Relaxed point defects in Hf7TiO16 (P-1)

Each is one defect in a periodic cell, named by the atoms that it adds and removes. Nearby atoms may have rearranged, and its site needn't be the most stable one. Unless it was free, the lattice is the bulk crystal's, which may come from another functional.

O in place of one Hf atom (Hf27O65Ti4, charge -2), loosely relaxed in r2SCAN:
96
Lattice="5.0514 -3.9134 -7.8987 -6.2215 -8.1871 0.0004 -5.5489 4.2761 -7.8934" pbc="T T T"
O -2.321 -2.594 -14.959
O -5.421 -6.599 -14.835
O -2.303 0.149 -13.954
O -5.492 -3.842 -13.847
Hf -6.464 -7.738 -13.553
Hf -3.361 -3.652 -13.569
O -1.423 -4.338 -12.968
O -4.521 -8.386 -12.94
Hf -3.146 -0.517 -12.109
Hf -6.347 -4.689 -12.03
O -4.097 -5.028 -11.948
O -0.981 -0.934 -11.924
O -2.859 -2.629 -11.762
O -5.979 -6.722 -11.718
Hf -3.775 -7.092 -11.568
Hf -0.685 -3.023 -11.551
O -2.655 -8.775 -10.967
O -4.842 -0.604 -11.004
O 0.402 -4.755 -10.924
O -7.922 -4.859 -10.818
O -5.569 -3.314 -10.78
O -2.43 0.763 -10.708
Hf -3.584 -3.993 -10.14
Hf -0.526 0.113 -10.086
O -2.595 -5.999 -9.989
O 0.466 -1.948 -9.955
O -4.758 2.125 -10.048
O -4.638 -7.823 -9.757
O -7.909 -1.801 -9.84
Ti -0.514 -5.842 -9.657
O -1.544 -3.696 -9.734
Hf -3.668 -9.876 -9.597
Ti -8.936 -5.706 -9.636
Hf -5.906 -1.652 -9.582
O -9.976 -3.866 -9.491
O -1.749 -10.517 -8.994
O 1.3 -6.415 -9.017
O -3.951 -2.343 -8.997
O -7.119 -6.465 -8.939
O -4.649 -5.086 -8.824
O -1.517 -0.981 -8.71
Hf -3.478 -6.763 -8.179
Hf -8.811 -2.709 -8.239
Hf -5.635 1.429 -8.212
Hf -0.401 -2.682 -8.128
O -1.312 -7.15 -8.028
O 1.832 -3.059 -7.951
O -6.595 -3.039 -7.959
O -3.506 1.017 -7.985
O -3.212 -8.854 -7.772
O -8.463 -4.781 -7.771
O -0.102 -4.766 -7.799
O -5.409 -0.648 -7.789
Hf 2.143 -5.151 -7.659
Hf -1.046 -9.228 -7.588
Hf -6.323 -5.115 -7.624
Hf -3.257 -1.057 -7.587
O -5.178 -6.85 -7.037
O -2.062 -2.715 -6.95
O -2.749 -5.436 -6.82
O -4.933 2.707 -6.776
O -8.017 -1.418 -6.742
O 0.449 -1.416 -6.738
Hf -0.812 -6.075 -6.279
Ti 2.282 -2.12 -6.228
Ti -6.231 -2.036 -6.15
Hf -3.003 2.049 -6.213
O -5.203 -4.099 -6.079
O -2.062 0.021 -6.009
O -1.965 -10.062 -5.803
O -7.162 -5.867 -5.81
O 1.255 -5.875 -5.836
O -4.151 -1.804 -5.791
Hf -6.207 -7.878 -5.633
Hf -3.177 -3.825 -5.608
O -4.202 -8.637 -5.096
O -2.06 -7.519 -5.149
O -1.203 -4.538 -5.008
O -7.109 -3.07 -4.85
O 1.312 -3.073 -4.901
O -3.437 -7.397 -4.772
O -4.05 0.977 -4.791
Hf -5.99 -4.851 -4.225
Hf -2.905 -0.713 -4.186
O -0.677 -1.103 -4.084
O -3.927 -4.962 -4.034
O -5.896 -6.886 -3.854
O -2.581 -2.745 -3.827
Hf -0.413 -3.157 -3.689
O -2.197 0.538 -2.799
O -5.372 -3.467 -2.737
Hf -0.09 -0.053 -2.279
Hf -3.347 -4.228 -2.233
O -1.247 -3.85 -1.888
O -1.219 -1.148 -0.899
O -4.405 -5.214 -0.809

O in place of one Hf atom (Hf27O65Ti4, charge -4), loosely relaxed in r2SCAN:
96
Lattice="5.0514 -3.9134 -7.8987 -6.2215 -8.1871 0.0004 -5.5489 4.2761 -7.8934" pbc="T T T"
O -2.344 -2.63 -14.984
O -5.45 -6.632 -14.844
O -5.422 -3.93 -13.937
O -2.287 0.009 -13.943
Hf -3.373 -3.669 -13.576
Hf -6.511 -7.733 -13.535
O -1.426 -4.353 -12.969
O -4.548 -8.39 -12.926
Hf -6.458 -4.552 -12.096
Hf -3.172 -0.533 -12.125
O -4.104 -5.02 -11.948
O -0.995 -0.939 -11.906
O -2.875 -2.64 -11.763
O -6.006 -6.692 -11.714
Hf -3.823 -7.082 -11.552
Hf -0.713 -3.029 -11.551
O -4.9 -0.661 -11.032
O -2.688 -8.771 -10.946
O -7.997 -4.852 -10.855
O 0.386 -4.756 -10.92
O -2.464 0.763 -10.714
O -5.556 -3.447 -10.599
Hf -3.615 -4.033 -10.124
Hf -0.546 0.125 -10.099
O -2.624 -6.013 -9.979
O 0.44 -1.948 -9.977
O -4.774 2.121 -10.045
O -7.925 -1.804 -9.78
O -4.67 -7.82 -9.732
O -1.558 -3.709 -9.742
Hf -3.703 -9.89 -9.556
Ti -0.516 -5.852 -9.632
Ti -8.966 -5.703 -9.647
Hf -5.913 -1.69 -9.576
O -10.004 -3.869 -9.482
O -1.78 -10.528 -8.981
O 1.289 -6.425 -9.017
O -3.953 -2.343 -9
O -7.136 -6.446 -8.95
O -4.636 -5.104 -8.755
O -1.559 -0.98 -8.76
Hf -8.845 -2.72 -8.214
Hf -0.423 -2.708 -8.163
Hf -5.666 1.426 -8.212
O -1.313 -7.146 -8.05
Hf -3.474 -6.763 -8.143
O 1.781 -3.065 -7.985
O -3.523 1.018 -7.983
O -6.606 -3.059 -7.927
O -3.232 -8.837 -7.755
O -8.483 -4.787 -7.766
O -0.114 -4.777 -7.829
O -5.423 -0.657 -7.802
Hf -1.078 -9.238 -7.557
Hf -6.335 -5.126 -7.604
Hf 2.117 -5.114 -7.636
Hf -3.268 -1.054 -7.603
O -5.18 -6.839 -6.995
O -2.113 -2.701 -6.999
O -2.758 -5.399 -6.83
O 0.338 -1.38 -6.834
O -4.948 2.696 -6.776
O -8.025 -1.447 -6.734
Hf -0.847 -6.097 -6.249
Hf -3.025 2.049 -6.206
O -5.23 -4.086 -6.053
Ti -6.245 -2.063 -6.135
Ti 2.141 -1.923 -6.108
O -2.089 0.024 -6.003
O -1.992 -10.108 -5.804
O -7.185 -5.86 -5.797
O 1.23 -5.909 -5.843
O -4.167 -1.804 -5.791
Hf -6.194 -7.905 -5.611
Hf -3.179 -3.804 -5.61
O -2.207 -7.6 -5.432
O -4.413 -8.763 -5.06
O -1.175 -4.353 -5.146
O 1.278 -3.147 -4.908
O -7.139 -3.075 -4.83
O -4.076 0.973 -4.79
O -1.479 -6.802 -4.406
Hf -6.013 -4.859 -4.201
Hf -2.928 -0.714 -4.18
O -0.737 -1.114 -4.064
O -3.931 -4.991 -4.041
O -5.931 -6.876 -3.819
O -2.63 -2.748 -3.811
Hf -0.433 -3.169 -3.705
O -2.224 0.547 -2.8
O -5.381 -3.477 -2.737
Hf -0.116 -0.053 -2.274
Hf -3.371 -4.247 -2.229
O -1.267 -3.859 -1.902
O -1.245 -1.155 -0.904
O -4.447 -5.242 -0.824

O in place of one Hf atom (Hf27O65Ti4, charge -6), loosely relaxed in r2SCAN:
96
Lattice="5.0514 -3.9134 -7.8987 -6.2215 -8.1871 0.0004 -5.5489 4.2761 -7.8934" pbc="T T T"
O -2.433 -2.604 -14.904
O -5.066 -6.102 -14.186
O -2.337 0.106 -13.916
Hf -6.433 -7.658 -13.664
Hf -3.493 -3.761 -13.547
O -4.495 -8.378 -13.111
O -1.348 -4.329 -12.994
Hf -3.159 -0.534 -12.105
O -3.841 -5.021 -11.942
O -1.045 -0.971 -11.894
O -2.892 -2.628 -11.799
Hf -3.908 -7.029 -11.686
O -5.964 -6.921 -11.726
Hf -0.741 -3.02 -11.563
O -2.794 -8.748 -11.126
O -8.069 -4.806 -10.898
O 0.389 -4.761 -10.86
O -4.841 -0.536 -10.902
O -5.464 -3.237 -10.689
O -2.444 0.779 -10.67
Hf -3.695 -3.972 -10.169
Hf -0.496 0.158 -10.166
O 0.453 -1.895 -9.969
O -2.557 -6.008 -9.945
O -7.975 -1.933 -9.905
O -1.568 -3.657 -9.756
O -4.76 2.189 -9.843
O -4.622 -7.759 -9.728
Ti -8.895 -5.735 -9.673
Hf -3.704 -9.736 -9.571
Ti -0.586 -5.802 -9.598
Hf -5.911 -1.746 -9.561
O -1.767 -10.123 -9.21
O -7.108 -6.417 -8.964
O 1.24 -6.447 -8.957
O -3.919 -2.32 -8.936
O -4.657 -5.082 -8.771
O -1.516 -0.946 -8.702
Hf -3.476 -6.725 -8.151
Hf -0.406 -2.653 -8.164
Hf -5.696 1.387 -8.091
O -1.392 -7.136 -8
Hf -9.098 -2.754 -8.002
O -0.129 -4.739 -7.859
O -6.544 -3.085 -7.92
O 1.807 -3.02 -7.933
O -3.509 0.968 -7.9
O -8.552 -4.797 -7.798
O -11.175 -3.458 -7.822
O -3.297 -8.787 -7.738
O -5.397 -0.668 -7.734
Hf -6.338 -5.113 -7.602
Hf 2.057 -5.135 -7.564
Hf -3.234 -1.059 -7.563
Hf -1.024 -9.204 -7.44
O -5.188 -6.826 -6.982
O -2.055 -2.717 -6.951
O -7.883 -1.356 -6.879
O -2.762 -5.355 -6.815
O 0.366 -1.391 -6.751
O -5.038 2.493 -6.57
O 0.175 -7.903 -6.29
Hf -0.846 -6.099 -6.169
Ti -6.204 -1.996 -6.171
Hf -3.038 1.986 -6.17
Ti 2.242 -2.038 -6.14
O -2.093 -10.116 -5.958
O -5.165 -4.132 -5.99
O -2.053 -0.018 -5.915
O -7.18 -5.892 -5.786
O 1.183 -5.707 -5.733
O -4.106 -1.814 -5.749
Hf -6.184 -7.924 -5.592
Hf -3.129 -3.777 -5.584
O -4.273 -8.619 -5.072
O -1.17 -4.357 -5
O -1.938 -7.031 -4.88
O -7.132 -3.064 -4.916
O 1.309 -3.019 -4.798
O -3.989 0.972 -4.656
Hf -6.047 -4.793 -4.199
Hf -2.873 -0.695 -4.065
O -3.844 -5.135 -3.978
O -0.691 -1.066 -3.934
O -5.683 -6.858 -3.844
Hf -3.423 -7.34 -3.681
O -2.636 -2.749 -3.733
Hf -0.398 -3.122 -3.585
O -5.344 -3.492 -2.768
O -2.168 0.575 -2.682
Hf -3.375 -4.209 -2.153
O -4.327 -7.956 -1.905
Hf -0.163 0.073 -1.914
O -1.311 -3.894 -1.815
O -4.428 -5.281 -0.805
O -1.328 -1.204 -0.843

O in place of one Hf atom (Hf27O65Ti4, charge +1, atomic moments summing to 2.5 μB), loosely relaxed in r2SCAN:
96
Lattice="5.0514 -3.9134 -7.8987 -6.2215 -8.1871 0.0004 -5.5489 4.2761 -7.8934" pbc="T T T"
O -5.443 -6.666 -14.952
O -2.387 -2.627 -14.94
O -2.325 0.02 -13.926
Hf -6.549 -7.695 -13.64
Hf -3.478 -3.697 -13.533
O -1.362 -4.338 -12.993
O -4.642 -8.259 -12.873
Hf -3.145 -0.56 -12.115
O -3.894 -5.045 -11.956
O -0.974 -0.835 -11.861
O -2.806 -2.62 -11.769
O -6.282 -6.511 -11.673
O -6.652 -5.159 -11.712
Hf -3.667 -7.024 -11.592
Hf -0.676 -2.995 -11.547
O -2.633 -8.781 -11.003
O -7.764 -4.864 -11.042
O -5.391 -3.066 -10.977
O -4.85 -0.629 -10.975
O 0.411 -4.741 -10.915
O -2.505 0.782 -10.601
Hf -3.546 -3.998 -10.173
O -2.559 -6.005 -9.975
O -7.926 -2.012 -10.031
O 0.471 -1.944 -9.95
Hf -0.521 0.089 -10.027
O -4.676 -7.755 -9.859
O -9.769 -3.929 -9.859
O -4.808 2.102 -9.921
O -1.527 -3.706 -9.747
Hf -3.659 -9.877 -9.618
Ti -0.517 -5.824 -9.649
Hf -5.904 -1.647 -9.529
Ti -9.067 -5.982 -9.426
O -1.732 -10.534 -9.065
O -7.157 -6.386 -8.982
O 1.28 -6.433 -9.004
O -3.955 -2.322 -9.015
O -4.654 -5.042 -8.829
O -1.506 -0.966 -8.684
Hf -3.493 -6.779 -8.215
Hf -8.791 -2.716 -8.172
Hf -0.374 -2.723 -8.159
O -1.328 -7.136 -8.096
Hf -5.736 1.406 -8.116
O -6.592 -3.049 -8.006
O -3.47 1.06 -7.965
O -3.236 -8.806 -7.879
O 1.82 -3.053 -7.942
O -0.103 -4.79 -7.829
O -8.53 -4.769 -7.734
O -5.377 -0.64 -7.739
Hf -1.055 -9.213 -7.608
Hf -6.307 -5.097 -7.593
Hf 2.094 -5.138 -7.604
Hf -3.241 -1.092 -7.578
O -5.23 -6.873 -7.078
O -2.11 -2.79 -7.035
O -7.998 -1.419 -6.794
O 0.377 -1.425 -6.77
O -4.952 2.707 -6.759
O -2.782 -5.577 -6.706
O 0.146 -8.107 -6.26
Hf -0.741 -6.171 -6.291
Ti 2.207 -2.052 -6.164
O -2.097 -10.158 -6.064
O -5.138 -4.159 -6.055
Ti -6.188 -1.941 -6.128
Hf -3.023 2.118 -6.113
O -2.076 0.008 -5.998
O -7.176 -5.867 -5.755
O 1.247 -5.862 -5.757
O -4.119 -1.814 -5.782
Hf -6.209 -7.952 -5.674
Hf -3.109 -3.83 -5.635
O -4.266 -8.648 -5.068
O -2.044 -7.126 -5.061
O -1.145 -4.46 -5.089
O -7.059 -3.082 -4.886
O 1.328 -3.085 -4.842
O -4.032 1.005 -4.756
Hf -5.987 -4.816 -4.237
Hf -2.919 -0.742 -4.194
O -3.851 -5.196 -4.016
O -0.701 -1.138 -4.044
O -5.677 -6.923 -3.846
O -2.613 -2.809 -3.827
Hf -3.569 -7.249 -3.708
Hf -0.419 -3.215 -3.699
O -5.283 -3.458 -2.836
O -2.146 0.524 -2.827
Hf -3.368 -4.17 -2.202
Hf -0.203 -0.125 -2.228
O -1.287 -3.951 -1.848
O -4.381 -5.324 -0.928
O -1.275 -1.174 -0.869

O in place of one Hf atom (Hf27O65Ti4, charge -1, atomic moments summing to 0.9 μB), loosely relaxed in r2SCAN:
96
Lattice="5.0514 -3.9134 -7.8987 -6.2215 -8.1871 0.0004 -5.5489 4.2761 -7.8934" pbc="T T T"
O -2.322 -2.601 -14.966
O -5.421 -6.594 -14.833
O -2.306 0.165 -13.977
O -5.542 -3.812 -13.817
Hf -6.453 -7.744 -13.552
Hf -3.367 -3.652 -13.566
O -1.435 -4.334 -12.969
O -4.523 -8.382 -12.944
Hf -3.14 -0.514 -12.103
Hf -6.321 -4.722 -12.016
O -4.097 -5.031 -11.945
O -0.986 -0.929 -11.929
O -2.869 -2.628 -11.761
O -5.966 -6.73 -11.702
Hf -3.763 -7.097 -11.568
Hf -0.697 -3.016 -11.551
O -2.653 -8.782 -10.976
O -4.84 -0.601 -11.015
O 0.386 -4.758 -10.928
O -7.937 -4.871 -10.846
O -5.58 -3.327 -10.772
O -2.428 0.748 -10.685
Hf -3.575 -3.99 -10.135
Hf -0.52 0.108 -10.078
O -4.755 2.126 -10.054
O -2.583 -5.994 -9.988
O 0.468 -1.942 -9.946
O -7.914 -1.808 -9.862
O -4.619 -7.825 -9.743
Ti -0.52 -5.854 -9.672
O -1.545 -3.671 -9.721
Hf -3.664 -9.872 -9.605
Ti -8.941 -5.711 -9.635
Hf -5.903 -1.654 -9.591
O -9.968 -3.858 -9.521
O -1.749 -10.514 -8.999
O 1.293 -6.426 -9.026
O -3.95 -2.342 -9.003
O -7.107 -6.461 -8.942
O -4.644 -5.093 -8.819
O -1.5 -0.967 -8.677
Hf -3.483 -6.767 -8.177
Hf -8.813 -2.714 -8.244
Hf -5.633 1.423 -8.219
Hf -0.401 -2.662 -8.121
O -1.324 -7.157 -8.019
O 1.839 -3.079 -7.96
O -6.604 -3.037 -7.966
O -3.514 1.012 -7.989
O -8.467 -4.785 -7.786
O -0.101 -4.765 -7.804
O -5.416 -0.65 -7.794
O -3.211 -8.871 -7.733
Hf 2.155 -5.184 -7.686
Hf -1.037 -9.234 -7.59
Hf -6.322 -5.108 -7.625
Hf -3.27 -1.063 -7.59
O -5.163 -6.855 -6.994
O -2.052 -2.704 -6.943
O -2.752 -5.446 -6.803
O -4.941 2.711 -6.784
O -8.028 -1.413 -6.745
O 0.516 -1.4 -6.704
Hf -0.785 -6.032 -6.312
Ti 2.331 -2.213 -6.286
Ti -6.239 -2.031 -6.155
Hf -3.025 2.056 -6.217
O -5.204 -4.097 -6.083
O -2.086 0.027 -6.011
O -1.961 -10.073 -5.784
O -7.18 -5.873 -5.824
O 1.265 -5.866 -5.85
O -4.156 -1.804 -5.792
Hf -6.286 -7.872 -5.641
Hf -3.177 -3.816 -5.617
O -2.139 -7.491 -5.059
O -4.131 -8.564 -4.996
O -1.187 -4.528 -5.017
O -7.108 -3.069 -4.853
O 1.363 -3.027 -4.88
O -3.465 -7.411 -4.753
O -4.062 0.976 -4.79
Hf -5.99 -4.851 -4.24
Hf -2.928 -0.715 -4.178
O -0.673 -1.097 -4.096
O -3.924 -4.971 -4.048
O -5.891 -6.893 -3.879
O -2.58 -2.747 -3.832
Hf -0.408 -3.151 -3.693
O -5.371 -3.478 -2.75
O -2.205 0.541 -2.804
Hf -0.094 -0.052 -2.285
Hf -3.343 -4.235 -2.245
O -1.243 -3.856 -1.899
O -1.217 -1.16 -0.918
O -4.402 -5.216 -0.814

O in place of one Hf atom (Hf27O65Ti4, charge -3, atomic moments summing to 0.9 μB), loosely relaxed in r2SCAN:
96
Lattice="5.0514 -3.9134 -7.8987 -6.2215 -8.1871 0.0004 -5.5489 4.2761 -7.8934" pbc="T T T"
O -2.349 -2.62 -14.975
O -5.449 -6.624 -14.84
O -5.516 -3.875 -13.852
O -2.295 0.048 -13.943
Hf -3.388 -3.662 -13.577
Hf -6.505 -7.747 -13.547
O -1.445 -4.347 -12.972
O -4.547 -8.392 -12.93
Hf -3.168 -0.526 -12.12
Hf -6.387 -4.683 -12.02
O -4.109 -5.04 -11.944
O -0.998 -0.936 -11.91
O -2.887 -2.64 -11.773
O -6.005 -6.708 -11.707
Hf -3.798 -7.108 -11.556
Hf -0.715 -3.024 -11.56
O -4.902 -0.656 -11.039
O -2.675 -8.783 -10.95
O 0.38 -4.76 -10.932
O -7.967 -4.848 -10.831
O -5.557 -3.413 -10.666
O -2.46 0.765 -10.709
Hf -3.6 -4.019 -10.129
Hf -0.549 0.108 -10.087
O -2.61 -6.012 -9.982
O 0.44 -1.949 -9.975
O -4.771 2.123 -10.045
O -1.56 -3.703 -9.751
O -7.924 -1.801 -9.798
O -4.662 -7.824 -9.74
Ti -0.511 -5.851 -9.654
Hf -3.703 -9.896 -9.564
Ti -8.968 -5.706 -9.633
Hf -5.908 -1.672 -9.57
O -9.991 -3.875 -9.485
O -1.77 -10.529 -8.989
O 1.289 -6.413 -9.019
O -3.961 -2.341 -9.007
O -7.131 -6.459 -8.943
O -4.643 -5.097 -8.781
O -1.56 -0.984 -8.749
Hf -3.478 -6.767 -8.162
Hf -8.836 -2.721 -8.218
Hf -0.426 -2.7 -8.162
Hf -5.664 1.43 -8.209
O -1.317 -7.15 -8.024
O 1.785 -3.064 -7.981
O -3.523 1.02 -7.987
O -6.608 -3.049 -7.937
O -3.224 -8.841 -7.77
O -8.476 -4.789 -7.763
O -0.126 -4.774 -7.825
O -5.427 -0.652 -7.797
Hf -1.074 -9.251 -7.573
Hf -6.333 -5.125 -7.606
Hf 2.129 -5.112 -7.648
Hf -3.273 -1.057 -7.598
O -5.175 -6.839 -7.011
O -2.122 -2.712 -7.008
O -2.768 -5.427 -6.803
O 0.344 -1.395 -6.818
O -4.946 2.698 -6.776
O -8.042 -1.439 -6.729
Hf -0.829 -6.049 -6.288
Hf -3.019 2.042 -6.207
O -5.225 -4.09 -6.059
Ti -6.249 -2.058 -6.136
Ti 2.157 -1.957 -6.118
O -2.086 0.02 -6.008
O 1.223 -5.894 -5.852
O -1.983 -10.085 -5.799
O -7.176 -5.868 -5.798
O -4.174 -1.801 -5.79
Hf -6.183 -7.906 -5.618
Hf -3.187 -3.794 -5.613
O -2.286 -7.625 -5.321
O -4.361 -8.736 -5.098
O -1.173 -4.356 -5.145
O 1.282 -3.13 -4.894
O -7.129 -3.075 -4.831
O -4.077 0.971 -4.794
O -1.67 -6.801 -4.417
Hf -6.003 -4.868 -4.21
Hf -2.923 -0.71 -4.186
O -0.72 -1.111 -4.07
O -3.92 -4.992 -4.04
O -5.905 -6.885 -3.823
O -2.625 -2.746 -3.816
Hf -0.433 -3.16 -3.698
O -2.22 0.54 -2.802
O -5.376 -3.487 -2.739
Hf -0.109 -0.056 -2.281
Hf -3.365 -4.235 -2.227
O -1.265 -3.86 -1.895
O -1.237 -1.156 -0.903
O -4.428 -5.228 -0.806

O in place of one Hf atom (Hf27O65Ti4, charge -5, atomic moments summing to 0.9 μB), loosely relaxed in r2SCAN:
96
Lattice="5.0514 -3.9134 -7.8987 -6.2215 -8.1871 0.0004 -5.5489 4.2761 -7.8934" pbc="T T T"
O -2.428 -2.595 -14.933
O -5.147 -6.101 -14.293
O -2.342 0.087 -13.895
Hf -6.476 -7.706 -13.565
Hf -3.48 -3.667 -13.523
O -4.479 -8.347 -13.103
O -1.36 -4.298 -12.989
Hf -3.163 -0.522 -12.081
O -3.864 -5.028 -11.983
O -1.028 -0.954 -11.892
O -2.877 -2.606 -11.751
O -5.945 -6.907 -11.708
Hf -3.875 -7.034 -11.635
Hf -0.724 -3.013 -11.542
O -2.752 -8.765 -11.082
O -8.071 -4.79 -10.875
O 0.389 -4.756 -10.876
O -4.844 -0.531 -10.895
O -5.467 -3.229 -10.705
O -2.437 0.787 -10.675
Hf -3.705 -3.982 -10.182
Hf -0.486 0.158 -10.143
O -2.586 -6.017 -9.964
O 0.456 -1.91 -9.958
O -7.979 -1.932 -9.908
O -4.768 2.196 -9.863
O -4.622 -7.784 -9.719
Ti -8.895 -5.738 -9.664
O -1.56 -3.701 -9.743
Hf -3.693 -9.77 -9.563
Ti -0.587 -5.779 -9.604
Hf -5.904 -1.739 -9.568
O -1.77 -10.26 -9.138
O -7.111 -6.429 -8.951
O 1.253 -6.414 -8.977
O -3.939 -2.341 -8.923
O -4.673 -5.082 -8.781
O -1.532 -0.964 -8.72
Hf -3.482 -6.722 -8.158
Hf -0.408 -2.66 -8.152
Hf -8.973 -2.732 -8.068
Hf -5.688 1.391 -8.095
O -1.376 -7.117 -8.017
O -6.631 -3.066 -7.916
O 1.813 -3.018 -7.923
O -3.52 0.977 -7.907
O -8.542 -4.801 -7.809
O -0.115 -4.739 -7.837
O -3.268 -8.78 -7.749
O -10.999 -3.482 -7.657
O -5.414 -0.67 -7.735
Hf -6.345 -5.108 -7.601
Hf 2.069 -5.126 -7.567
Hf -3.243 -1.057 -7.566
Hf -1.054 -9.166 -7.477
O -5.187 -6.825 -6.987
O -2.057 -2.707 -6.941
O -2.756 -5.357 -6.83
O 0.368 -1.384 -6.76
O -7.931 -1.332 -6.832
O -5.051 2.474 -6.545
O 0.176 -7.939 -6.278
Hf -0.842 -6.11 -6.169
Hf -3.043 2.005 -6.17
Ti -6.226 -1.959 -6.149
Ti 2.239 -2.038 -6.138
O -2.094 -10.138 -5.98
O -5.165 -4.131 -6.015
O -2.055 -0.009 -5.931
O -7.179 -5.881 -5.784
O -4.119 -1.804 -5.751
O 1.204 -5.762 -5.723
Hf -6.187 -7.916 -5.615
Hf -3.133 -3.785 -5.598
O -4.282 -8.627 -5.069
O -1.169 -4.382 -5.004
O -1.958 -7.047 -4.904
O -7.118 -3.053 -4.899
O 1.299 -3.033 -4.81
O -3.99 0.985 -4.659
Hf -6.035 -4.787 -4.209
Hf -2.893 -0.7 -4.1
O -3.853 -5.136 -3.981
O -5.694 -6.865 -3.85
O -0.691 -1.063 -3.932
O -2.63 -2.751 -3.757
Hf -3.431 -7.344 -3.691
Hf -0.41 -3.136 -3.601
O -5.341 -3.472 -2.774
O -2.18 0.564 -2.712
Hf -3.389 -4.19 -2.158
Hf -0.175 0.016 -2.047
O -4.357 -7.947 -1.896
O -1.317 -3.884 -1.824
O -4.436 -5.281 -0.826
O -1.28 -1.148 -0.809

O in place of one Ti atom (Hf28O65Ti3, charge -2), loosely relaxed in r2SCAN:
96
Lattice="5.0514 -3.9134 -7.8987 -6.2215 -8.1871 0.0004 -5.5489 4.2761 -7.8934" pbc="T T T"
O -2.369 -2.592 -14.958
O -5.454 -6.66 -14.863
O -5.411 -3.914 -13.922
O -2.343 0.181 -13.949
Hf -3.319 -3.701 -13.6
Hf -6.506 -7.744 -13.513
O -1.399 -4.363 -12.995
O -4.579 -8.424 -12.882
Hf -3.205 -0.563 -12.184
Hf -6.228 -4.669 -12.149
O -4.045 -5.045 -11.965
O -1.065 -0.899 -11.886
O -2.86 -2.649 -11.796
O -5.923 -6.694 -11.708
Hf -3.762 -7.123 -11.588
Hf -0.693 -2.996 -11.569
O -2.636 -8.813 -10.98
O -2.188 1.014 -11.047
O -7.948 -4.808 -10.949
O 0.392 -4.754 -10.922
O -4.786 -0.555 -10.931
O -5.528 -3.369 -10.765
O -8.923 -5.901 -10.628
Hf -3.582 -4.018 -10.131
O -2.547 -6.025 -9.983
O -7.96 -2.015 -9.999
O 0.462 -1.941 -9.982
Hf -0.453 0.175 -10.032
O -1.537 -3.71 -9.758
O -4.585 -7.844 -9.747
Ti -0.519 -5.803 -9.654
Hf -3.687 -9.888 -9.572
Hf -5.905 -1.704 -9.581
O -1.776 -10.529 -9.001
O 1.283 -6.41 -9.016
O -3.963 -2.352 -9.021
O -6.925 -6.547 -8.828
O -4.593 -5.085 -8.777
O -1.581 -0.989 -8.807
Hf -3.461 -6.774 -8.154
Hf -8.823 -2.818 -8.176
Hf -0.42 -2.698 -8.183
Hf -5.658 1.426 -8.187
O -1.322 -7.184 -7.975
O -6.562 -3.058 -8.011
O 1.774 -3.044 -7.966
O -3.632 0.946 -7.878
O -3.224 -8.864 -7.759
O -0.133 -4.777 -7.832
O -5.471 -0.711 -7.784
Hf -1.054 -9.265 -7.61
Hf -6.345 -5.145 -7.608
Hf 2.073 -5.11 -7.626
Hf -3.28 -1.037 -7.617
O -8.446 -4.681 -7.538
O -2.073 -2.731 -6.978
O -5.083 -6.811 -6.92
O -2.736 -5.46 -6.775
O -8.005 -1.466 -6.782
O 0.404 -1.374 -6.834
O -4.989 2.714 -6.742
Hf -3.016 2.063 -6.272
Hf -0.855 -6.141 -6.179
Ti -6.193 -2.053 -6.187
Ti 2.201 -2.018 -6.149
O -5.171 -4.082 -6.03
O -2.079 0.006 -6.042
O -1.942 -9.999 -5.787
O -7.144 -5.926 -5.755
O 1.221 -5.865 -5.788
O -4.138 -1.798 -5.803
Hf -6.22 -7.921 -5.682
Hf -3.124 -3.806 -5.637
O -4.283 -8.67 -5.059
O -1.201 -4.505 -5.007
O -7.119 -3.095 -4.876
O 1.237 -3.09 -4.909
O -1.868 -7.253 -4.786
O -4.059 0.975 -4.777
Hf -6.019 -4.832 -4.24
Hf -2.935 -0.709 -4.229
O -0.748 -1.095 -4.122
O -3.871 -5.209 -4.013
O -5.718 -6.929 -3.869
O -2.639 -2.781 -3.819
Hf -3.592 -7.314 -3.632
Hf -0.439 -3.142 -3.641
O -5.308 -3.481 -2.809
O -2.186 0.536 -2.821
Hf -3.383 -4.199 -2.192
Hf -0.222 -0.139 -2.231
O 0.46 -2.124 -2.106
O -4.466 -7.861 -1.85
O -1.334 -3.998 -1.861
O -4.371 -5.228 -0.806
O -1.302 -1.089 -0.791
